Relaxed structures from a DFT study of the gas-phase protolysis Cu(dmap)2 + HCl → Cu(dmap)Cl + Hdmap; Hdmap: 1-dimethylamino-2-propanol, dmap: 1-dimethylamino-2-propoxide

They can include metastable forms and fragments. Learned potentials proposed many of the starting structures.

A free molecule (5 C, 1 Cl, 1 Cu, 12 H, 1 N and 1 O atoms, doublet), relaxed in ωB97X-D3(BJ):
21
pbc="F F F"
Cu 0.338 0.659 1.909
C 1.191 1.925 -1.804
H 1.117 1.447 -2.794
H 2.162 2.435 -1.734
H 0.398 2.685 -1.712
C 1.068 0.902 -0.679
H 1.877 0.151 -0.813
O 1.186 1.527 0.571
C -0.281 0.18 -0.728
H -0.385 -0.496 -1.597
H -1.078 0.937 -0.777
N -0.476 -0.574 0.537
C 0.312 -1.818 0.574
H 0.208 -2.277 1.566
H 1.372 -1.596 0.396
H -0.043 -2.523 -0.199
C -1.894 -0.857 0.803
H -1.984 -1.356 1.777
H -2.315 -1.502 0.011
H -2.456 0.085 0.841
Cl -0.318 0.066 3.853

A free molecule (5 C, 13 H, 1 N and 1 O atoms, singlet), relaxed in ωB97X-D3(BJ):
20
pbc="F F F"
C -2.185 0.322 -1.589
H -3.169 0.78 -1.409
H -1.715 0.835 -2.443
H -2.342 -0.736 -1.853
C -1.319 0.435 -0.346
H -1.18 1.511 -0.113
O -1.987 -0.199 0.735
H -1.283 -0.436 1.361
C 0.053 -0.216 -0.54
H -0.109 -1.245 -0.898
H 0.631 0.325 -1.321
N 0.779 -0.293 0.726
C 1.327 0.995 1.132
H 0.528 1.745 1.216
H 1.804 0.9 2.119
H 2.086 1.374 0.414
C 1.814 -1.315 0.701
H 2.608 -1.101 -0.046
H 1.37 -2.293 0.461
H 2.289 -1.389 1.692

The products' complex (10 C, 1 Cl, 1 Cu, 25 H, 2 N and 2 O atoms, doublet), relaxed in ωB97X-D3(BJ):
41
pbc="F F F"
Cu 0.166 -0.755 0.606
C 1.786 0.171 -3.007
H 1.807 -0.337 -3.986
H 2.779 0.607 -2.821
H 1.054 0.995 -3.052
C 1.424 -0.789 -1.876
H 2.177 -1.609 -1.883
O 1.424 -0.13 -0.648
C 0.044 -1.403 -2.107
H 0.02 -2.098 -2.969
H -0.672 -0.588 -2.297
N -0.408 -2.088 -0.878
C 0.329 -3.337 -0.637
H 1.404 -3.13 -0.558
H -0.016 -3.771 0.31
H 0.16 -4.057 -1.459
C -1.85 -2.358 -0.941
H -2.392 -1.409 -1.05
H -2.083 -3.014 -1.8
H -2.169 -2.841 -0.009
C -1.933 3.006 -0.116
H -1.612 4.019 0.172
H -3.03 2.99 -0.184
H -1.519 2.777 -1.111
C -1.452 1.973 0.892
H -1.931 2.175 1.866
O -1.868 0.685 0.428
C 0.072 2.046 1.038
H 0.532 1.996 0.041
H 0.34 3.014 1.506
N 0.65 0.935 1.82
C 0.153 0.937 3.203
H 0.401 1.896 3.696
H -0.93 0.776 3.235
H 0.614 0.109 3.754
C 2.118 1.067 1.848
H 2.542 0.216 2.4
H 2.499 1.048 0.82
H 2.413 2.004 2.356
Cl -1.021 -1.818 2.217
H -2.022 0.092 1.182
